Relaxed structures from a DFT study of the aqueous equilibrium [CeF6]²⁻ + F⁻ ⇌ [CeF7]³⁻

They can include metastable forms and fragments. Learned potentials proposed many of the starting structures.

A dissolved species (1 Ce and 7 F atoms, charge -3, singlet), relaxed in B3LYP-D4 in a continuum of water:
8
pbc="F F F"
Ce -0.014 -0.014 0.042
F 1.451 0.689 1.584
F -0.113 -2.232 -0.186
F -2.078 0.834 0.177
F -0.823 -0.755 2.021
F -0.726 -0.205 -2.077
F 0.352 2.099 -0.603
F 1.951 -0.415 -0.958

A dissolved species (1 Ce and 7 F atoms, charge -3, singlet), relaxed in B3LYP-D4 in a continuum of water:
8
pbc="F F F"
Ce 0.018 -0.039 0.016
F 0.976 -1.9 0.868
F 1.647 -0.568 -1.424
F 0.847 1.98 -0.504
F 0.852 0.604 1.987
F -1.655 1.237 0.789
F -1.647 -1.522 0.212
F -1.037 0.208 -1.944

A dissolved species (1 Ce and 7 F atoms, charge -3, singlet), relaxed in B3LYP-D4 in a continuum of water:
8
pbc="F F F"
Ce -0.039 -0.016 -0.011
F 1.967 -0.984 -0.266
F -0.091 -0.746 -2.132
F 1.071 0.884 1.722
F -1.413 1.627 0.642
F -2.123 -0.825 -0.33
F 0.841 1.719 -1.109
F -0.214 -1.659 1.485

A dissolved species (1 Ce and 7 F atoms, charge -3, singlet), relaxed in B3LYP-D4 in a continuum of water:
8
pbc="F F F"
Ce -0.001 0.022 -0.043
F 2 0.998 0.091
F -1.684 1.502 -0.146
F 0.235 1.064 -2.032
F 1.172 -1.554 1.042
F 0.097 -1.626 -1.553
F -0.082 0.831 2.048
F -1.738 -1.236 0.592

A dissolved species (1 Ce and 7 F atoms, charge -3, singlet), relaxed in B3LYP-D4 in a continuum of water:
8
pbc="F F F"
Ce -0.03 -0.026 -0.004
F -2.237 -0.418 0.234
F 1.069 -0.282 -1.934
F -0.512 0.806 2.013
F -0.346 -2.195 -0.515
F 1.525 1.591 0.18
F 1.515 -1.081 1.219
F -0.984 1.606 -1.194

A dissolved species (1 Ce and 7 F atoms, charge -3, singlet), relaxed in B3LYP-D4 in a continuum of water:
8
pbc="F F F"
Ce 0.004 -0.04 0.008
F -2.204 -0.052 -0.317
F 0.595 -0.128 -2.147
F -0.654 0.915 1.92
F -0.419 -2.168 -0.601
F 2.095 0.724 0.169
F 0.901 -1.343 1.611
F -0.317 2.091 -0.643

A dissolved species with 12 outer waters (1 Ce, 7 F, 24 H and 12 O atoms, charge -3, singlet), relaxed in B3LYP-D4 in a continuum of water:
44
pbc="F F F"
Ce 0.789 -0.076 -0.621
F 2.988 -0.612 -0.34
F 1.272 -0.751 -2.613
F 1.094 0.542 1.487
F -0.791 1.576 -0.329
F -1.207 -0.923 -1.364
F 1.792 1.762 -1.354
F 0.656 -2.067 0.357
O -1.833 2.878 -2.344
H -2.504 3.509 -2.042
H -1.494 2.429 -1.525
O -1.964 -5.102 2.7
H -1.968 -5.095 3.669
H -1.766 -4.167 2.445
O -0.743 -0.167 3.293
H -1.006 -1.049 2.934
H -0.01 0.115 2.695
O 0.101 -0.424 5.894
H -0.215 -0.325 4.962
H -0.649 -0.144 6.439
O 0.783 3.544 -3.071
H -0.179 3.438 -2.898
H 1.199 2.909 -2.442
O -3.218 -1.155 0.378
H -2.529 -1.084 -0.325
H -3.138 -0.296 0.854
O -2.393 0.328 -3.446
H -1.965 -0.167 -2.711
H -2.302 1.263 -3.17
O 1.382 2.767 -5.629
H 1.163 3.056 -4.707
H 1.725 3.563 -6.06
O -2.566 1.256 1.662
H -2.005 0.826 2.345
H -1.929 1.446 0.933
O 4.658 -1.444 -2.251
H 5.483 -1.644 -1.786
H 4.042 -1.138 -1.543
O 4.355 -0.678 1.948
H 5.241 -0.981 1.699
H 3.854 -0.655 1.099
O -1.419 -2.514 1.968
H -0.633 -2.436 1.374
H -2.151 -2.111 1.438

A dissolved species with 12 outer waters (1 Ce, 7 F, 24 H and 12 O atoms, charge -3, singlet), relaxed in B3LYP-D4 in a continuum of water:
44
pbc="F F F"
Ce 0.145 0.396 0.019
F 1.967 -0.87 -0.466
F -0.288 -0.394 -2.007
F 1.593 1.069 1.565
F -0.836 2.226 0.796
F -2.1 -0.076 0.006
F 1.121 1.93 -1.237
F -0.116 -1.246 1.526
O 1.104 -3.687 1.516
H 0.551 -2.878 1.457
H 2.016 -3.314 1.469
O 3.074 -0.888 -2.903
H 2.668 -0.889 -2.004
H 3.883 -1.411 -2.805
O -1.63 5.217 -2.099
H -2.299 5.535 -2.724
H -2.124 4.617 -1.476
O 3.457 -2.202 1.336
H 3.325 -1.637 2.133
H 2.995 -1.699 0.627
O 0.032 3.322 -3.274
H 0.462 2.867 -2.514
H -0.535 4.02 -2.871
O 2.834 -0.429 3.408
H 2.438 0.189 2.749
H 2.041 -0.836 3.825
O 0.349 -1.465 4.209
H 0.465 -2.436 4.312
H 0.096 -1.356 3.266
O -1.588 1.126 -3.79
H -1.104 0.498 -3.205
H -1.067 1.959 -3.698
O -2.704 -2.624 -0.517
H -2.484 -1.68 -0.336
H -3.221 -2.602 -1.335
O -3.561 1.241 -1.826
H -3.08 0.705 -1.153
H -2.942 1.252 -2.594
O -2.856 3.506 -0.399
H -2.112 3.081 0.09
H -3.202 2.769 -0.959
O 0.734 -4.254 4.158
H 0.91 -4.139 3.188
H 1.588 -4.51 4.538

A dissolved species with 12 outer waters (1 Ce, 7 F, 28 H and 14 O atoms, charge -3, singlet), relaxed in B3LYP-D4 in a continuum of water:
50
pbc="F F F"
Ce 0.498 -0.063 0.926
F 1.561 0.217 2.786
F -0.6 -1.453 2.252
F 1.121 -1.972 0.042
F -0.776 1.5 1.814
F 2.753 0.299 0.344
F -1.331 -0.484 -0.334
F 0.507 1.537 -0.776
O 2.525 0.515 -2.326
O 2.519 3.037 0.227
H 2.853 0.308 -1.423
H 1.7 0.989 -2.099
H 2.907 2.163 0.437
H 1.706 2.756 -0.245
O 1.42 4.258 2.417
H 1.871 3.811 1.656
H 2.059 4.91 2.739
O -1.132 -1.096 -2.968
H -0.197 -1.358 -3.144
H -1.152 -0.83 -2.022
O -2.906 -3.151 -2.884
H -2.238 -2.424 -3.004
H -3.59 -2.977 -3.549
O 1.522 -1.77 -3.421
H 1.74 -1.76 -4.365
H 1.947 -0.953 -3.05
O 3.24 -3.336 1.085
H 3.842 -2.585 1.278
H 2.452 -2.898 0.697
O -4.117 -3.637 3.87
H -3.477 -3.574 3.116
H -4.366 -4.572 3.903
O 4.725 -0.973 1.538
H 5.498 -0.906 0.958
H 4.018 -0.449 1.082
O -0.87 5.483 1.322
H -1.441 4.721 1.067
H -0.067 5.069 1.708
O -1.622 2.571 -1.952
H -0.8 2.174 -1.57
H -1.316 3.317 -2.487
O -2.428 3.257 0.638
H -1.87 2.591 1.101
H -2.239 3.091 -0.313
O -2.345 -3.432 1.799
H -1.675 -2.737 2.003
H -2.814 -3.067 1.01
O -3.485 -2.11 -0.344
H -2.747 -1.46 -0.322
H -3.382 -2.548 -1.219

A dissolved species with 12 outer waters (1 Ce, 7 F, 28 H and 14 O atoms, charge -3, singlet), relaxed in B3LYP-D4 in a continuum of water:
50
pbc="F F F"
Ce -0.445 -0.333 0.755
F 1.14 0.937 1.589
F -0.39 -1.442 2.719
F 1.116 -1.863 0.417
F -1.64 0.939 2.11
F 0.658 0.372 -1.147
F -1.752 -2.063 0.226
F -2.037 0.624 -0.572
O -0.15 -0.387 -3.616
O -0.696 2.686 -1.677
H 0.207 -0.119 -2.739
H -1.126 -0.311 -3.494
H 0.055 2.061 -1.648
H -1.403 2.116 -1.302
O -1.43 -3.914 2.259
H -1.701 -3.542 1.397
H -0.988 -3.134 2.653
O -0.035 -3.074 -3.501
H 0.092 -3.46 -4.381
H -0.024 -2.085 -3.63
O 3.333 0.562 -1.537
H 3.589 -0.309 -1.914
H 2.369 0.485 -1.371
O 1.949 -3.398 -1.596
H 1.622 -2.844 -0.848
H 1.246 -3.335 -2.283
O -2.505 -3.044 -2.178
H -2.229 -2.747 -1.283
H -1.66 -3.17 -2.665
O 1.601 1.851 4.089
H 1.447 1.576 3.157
H 1.03 2.644 4.223
O 3.998 -1.944 -2.621
H 4.817 -2.293 -2.24
H 3.276 -2.514 -2.242
O -0.163 4.535 0.242
H -0.456 5.395 -0.092
H -0.353 3.893 -0.492
O -2.849 -0.362 -2.927
H -2.619 0.035 -2.055
H -2.851 -1.329 -2.741
O -0.081 4.023 4.492
H -0.688 3.914 3.71
H 0.371 4.867 4.343
O 0.213 -0.349 5.122
H 0.713 0.451 4.838
H -0.035 -0.775 4.272
O -1.688 3.603 2.352
H -1.169 3.948 1.587
H -1.681 2.623 2.243
